Relaxed structures: Fr2KBiH2F4

In Fr2KBiH2F4, every Bi atom was replaced by As, In or Sb. Each began in the structure of Fr2KBiH2F4, and the atoms and the lattice relaxed within its symmetry.

Fr2KBiH2F4 (I4/mmm), relaxed in r2SCAN+D4 (our DFT code):
{"group": "I4/mmm", "cell": {"a": 6.826, "c": 9.523}, "sites": [["Bi", "2b", 0, 0, 0.5], ["F", "8h", 0.2357, 0.2357, 0.5], ["Fr", "4d", 0, 0.5, 0.25], ["H", "4e", 0, 0, 0.2706], ["K", "2a", 0, 0, 0]]}

Fr2KBiH2F4 (I4/mmm), relaxed in MS-PBEl (VASP):
{"group": "I4/mmm", "cell": {"a": 7.004, "c": 9.843}, "sites": [["Bi", "2b", 0, 0, 0.5], ["F", "8h", 0.2323, 0.2323, 0.5], ["Fr", "4d", 0, 0.5, 0.25], ["H", "4e", 0, 0, 0.2756], ["K", "2a", 0, 0, 0]]}

Fr2KAsH2F4 (I4/mmm), relaxed in PBEsol (our DFT code):
{"group": "I4/mmm", "cell": {"a": 6.544, "c": 9.193}, "sites": [["As", "2b", 0, 0, 0.5], ["F", "8h", 0.2234, 0.2234, 0.5], ["Fr", "4d", 0, 0.5, 0.25], ["H", "4e", 0, 0, 0.2885], ["K", "2a", 0, 0, 0]]}

Fr2KAsH2F4 (I4/mmm), relaxed in MS-PBEl (VASP):
{"group": "I4/mmm", "cell": {"a": 6.734, "c": 9.51}, "sites": [["As", "2b", 0, 0, 0.5], ["F", "8h", 0.2199, 0.2199, 0.5], ["Fr", "4d", 0, 0.5, 0.25], ["H", "4e", 0, 0, 0.2941], ["K", "2a", 0, 0, 0]]}

Fr2KAsH2F4 (I4/mmm), relaxed in HSE06 (our DFT code):
{"group": "I4/mmm", "cell": {"a": 6.63, "c": 9.373}, "sites": [["As", "2b", 0, 0, 0.5], ["F", "8h", 0.2207, 0.2207, 0.5], ["Fr", "4d", 0, 0.5, 0.25], ["H", "4e", 0, 0, 0.2925], ["K", "2a", 0, 0, 0]]}

Fr2KInH2F4 (I4/mmm), relaxed in PBEsol (our DFT code):
{"group": "I4/mmm", "cell": {"a": 6.752, "c": 8.689}, "sites": [["F", "8h", 0.2332, 0.2332, 0.5], ["Fr", "4d", 0, 0.5, 0.25], ["H", "4e", 0, 0, 0.2967], ["In", "2b", 0, 0, 0.5], ["K", "2a", 0, 0, 0]]}

Fr2KInH2F4 (I4/mmm), relaxed in MS-PBEl (VASP):
{"group": "I4/mmm", "cell": {"a": 6.934, "c": 9.031}, "sites": [["F", "8h", 0.2298, 0.2298, 0.5], ["Fr", "4d", 0, 0.5, 0.25], ["H", "4e", 0, 0, 0.303], ["In", "2b", 0, 0, 0.5], ["K", "2a", 0, 0, 0]]}

Fr2KInH2F4 (I4/mmm), relaxed in HSE06 (our DFT code):
{"group": "I4/mmm", "cell": {"a": 6.827, "c": 8.892}, "sites": [["F", "8h", 0.2308, 0.2308, 0.5], ["Fr", "4d", 0, 0.5, 0.25], ["H", "4e", 0, 0, 0.3009], ["In", "2b", 0, 0, 0.5], ["K", "2a", 0, 0, 0]]}

Fr2KSbH2F4 (I4/mmm), relaxed in PBEsol (our DFT code):
{"group": "I4/mmm", "cell": {"a": 6.718, "c": 9.483}, "sites": [["F", "8h", 0.232, 0.232, 0.5], ["Fr", "4d", 0, 0.5, 0.25], ["H", "4e", 0, 0, 0.2743], ["K", "2a", 0, 0, 0], ["Sb", "2b", 0, 0, 0.5]]}

Fr2KSbH2F4 (I4/mmm), relaxed in r2SCAN+D4 (our DFT code):
{"group": "I4/mmm", "cell": {"a": 6.736, "c": 9.496}, "sites": [["F", "8h", 0.2316, 0.2316, 0.5], ["Fr", "4d", 0, 0.5, 0.25], ["H", "4e", 0, 0, 0.2748], ["K", "2a", 0, 0, 0], ["Sb", "2b", 0, 0, 0.5]]}

Fr2KSbH2F4 (I4/mmm), relaxed in MS-PBEl (VASP):
{"group": "I4/mmm", "cell": {"a": 6.901, "c": 9.835}, "sites": [["F", "8h", 0.2278, 0.2278, 0.5], ["Fr", "4d", 0, 0.5, 0.25], ["H", "4e", 0, 0, 0.2798], ["K", "2a", 0, 0, 0], ["Sb", "2b", 0, 0, 0.5]]}

Fr2KSbH2F4 (I4/mmm), relaxed in HSE06 (our DFT code):
{"group": "I4/mmm", "cell": {"a": 6.803, "c": 9.677}, "sites": [["F", "8h", 0.2294, 0.2294, 0.5], ["Fr", "4d", 0, 0.5, 0.25], ["H", "4e", 0, 0, 0.278], ["K", "2a", 0, 0, 0], ["Sb", "2b", 0, 0, 0.5]]}

Fr2KInH2F4 (I4/mmm), held on the lattice of Fr2KBiH2F4, relaxed in r2SCAN (our DFT code):
{"group": "I4/mmm", "cell": {"a": 6.849, "c": 9.577}, "sites": [["F", "8h", 0.2301, 0.2301, 0.5], ["Fr", "4d", 0, 0.5, 0.25], ["H", "4e", 0, 0, 0.3124], ["In", "2b", 0, 0, 0.5], ["K", "2a", 0, 0, 0]]}

Fr2KInH2F4 (I4/mmm), held on the lattice of Fr2KBiH2F4, relaxed in PBEsol (our DFT code):
{"group": "I4/mmm", "cell": {"a": 6.804, "c": 9.524}, "sites": [["F", "8h", 0.2321, 0.2321, 0.5], ["Fr", "4d", 0, 0.5, 0.25], ["H", "4e", 0, 0, 0.3117], ["In", "2b", 0, 0, 0.5], ["K", "2a", 0, 0, 0]]}

Fr2KInH2F4 (I4/mmm), held on the lattice of Fr2KBiH2F4, relaxed in MS-PBEl (VASP):
{"group": "I4/mmm", "cell": {"a": 7.009, "c": 9.851}, "sites": [["F", "8h", 0.2287, 0.2287, 0.5], ["Fr", "4d", 0, 0.5, 0.25], ["H", "4e", 0, 0, 0.3174], ["In", "2b", 0, 0, 0.5], ["K", "2a", 0, 0, 0]]}

Fr2KInH2F4 (I4/mmm), held on the lattice of Fr2KBiH2F4, relaxed in HSE06 (our DFT code):
{"group": "I4/mmm", "cell": {"a": 6.901, "c": 9.688}, "sites": [["F", "8h", 0.2296, 0.2296, 0.5], ["Fr", "4d", 0, 0.5, 0.25], ["H", "4e", 0, 0, 0.3152], ["In", "2b", 0, 0, 0.5], ["K", "2a", 0, 0, 0]]}
